Relaxed structures: P63/mmc Ru(0001) on Fm-3m NaF(100)

5 cells of Ru(0001) on 3 of NaF(100), with [1-100] along [001]; the film is strained by +1.1% and −2.8% in the plane and +0.6% along its normal. The learned potential PET-MAD placed the film on the substrate, for up to three pairs of terminations. DFT then relaxed up to 6 Å on each side of the interface, with the rest of the substrate held and the rest of the film rigid, and the same atoms of each slab alone.

The interface (F24Na24Ru30), relaxed in r2SCAN+rVV10:
78
Lattice="3.2144 3.2144 0 -6.4288 3.2144 0 0 0 43.2" pbc="T T F"
Na -1.607 1.605 6.913
F -3.212 3.213 6.877
F 0.002 3.213 6.877
Na -4.821 4.819 6.913
Na -1.607 4.819 6.913
F -3.212 6.427 6.877
F -1.6 1.611 9.194
Na -6.423 3.217 9.188
Na -3.209 3.217 9.188
Na 0.006 3.217 9.188
F -4.814 4.825 9.194
F -1.6 4.825 9.194
F 0 0 11.482
Na -1.607 1.607 11.482
Na 1.607 1.607 11.482
F -3.214 3.214 11.482
F 0 3.214 11.482
Na -1.607 4.822 11.482
Na 0 0 13.755
F -1.607 1.607 13.755
F 1.607 1.607 13.755
Na -3.214 3.214 13.755
Na 0 3.214 13.755
F -1.607 4.822 13.755
F 0 0 16.028
Na -1.607 1.607 16.028
Na 1.607 1.607 16.028
F -3.214 3.214 16.028
F 0 3.214 16.028
Na -1.607 4.822 16.028
F -1.611 1.607 18.307
F 1.604 1.606 18.316
Na -3.22 3.215 18.31
Na -0.001 3.211 18.311
Na 3.211 3.213 18.317
F -1.609 4.819 18.307
Na -1.614 1.608 20.583
Na 1.602 1.605 20.616
F -3.229 3.222 20.592
F 0.005 3.203 20.591
F 3.21 3.213 20.607
Na -1.61 4.817 20.585
F -1.591 1.584 22.823
F -1.634 4.841 22.828
Na -3.209 3.201 22.881
Na -0.016 3.224 22.881
Na 3.211 3.214 22.9
F 1.604 1.606 23.069
Ru -1.005 0.984 25.842
Ru -4.827 4.802 25.775
Ru -2.216 5.408 25.839
Ru -2.879 2.859 25.891
Ru -0.338 3.534 25.892
Ru -1.411 2.425 27.935
Ru 1.168 3.066 27.899
Ru -5.909 3.72 27.873
Ru -3.35 4.369 27.897
Ru -0.776 5.004 27.935
Ru -0.965 0.933 30.046
Ru -4.83 4.796 30.039
Ru -2.266 5.447 30.045
Ru -2.902 2.877 30.052
Ru -0.322 3.511 30.052
Ru -1.415 2.43 32.198
Ru 1.157 3.073 32.198
Ru -5.915 3.716 32.198
Ru -3.343 4.359 32.198
Ru -0.772 5.002 32.198
Ru -0.972 0.941 34.356
Ru -2.901 2.869 34.356
Ru -0.33 3.512 34.356
Ru -4.83 4.798 34.356
Ru -2.258 5.441 34.356
Ru -1.418 2.424 36.422
Ru 1.153 3.067 36.422
Ru -5.918 3.71 36.422
Ru -3.347 4.353 36.422
Ru -0.775 4.996 36.422

The strained slab of P63/mmc Ru(0001) alone (Ru30), relaxed in r2SCAN+rVV10:
30
Lattice="3.2144 3.2144 0 -6.4288 3.2144 0 0 0 24" pbc="T T F"
Ru -0.969 0.946 6.713
Ru -2.898 2.874 6.713
Ru -0.326 3.517 6.713
Ru -4.826 4.803 6.713
Ru -2.255 5.446 6.713
Ru -1.415 2.429 8.771
Ru 1.157 3.072 8.771
Ru -5.915 3.715 8.771
Ru -3.343 4.358 8.771
Ru -0.772 5.001 8.771
Ru -0.973 0.939 10.907
Ru -2.902 2.868 10.907
Ru -0.33 3.511 10.907
Ru -4.831 4.796 10.907
Ru -2.259 5.439 10.907
Ru -1.417 2.429 13.063
Ru 1.155 3.072 13.063
Ru -5.917 3.715 13.063
Ru -3.345 4.358 13.063
Ru -0.774 5.001 13.063
Ru -0.974 0.94 15.22
Ru -2.903 2.869 15.22
Ru -0.331 3.511 15.22
Ru -4.832 4.797 15.22
Ru -2.26 5.44 15.22
Ru -1.42 2.423 17.286
Ru 1.151 3.066 17.286
Ru -5.92 3.709 17.286
Ru -3.349 4.352 17.286
Ru -0.777 4.995 17.286
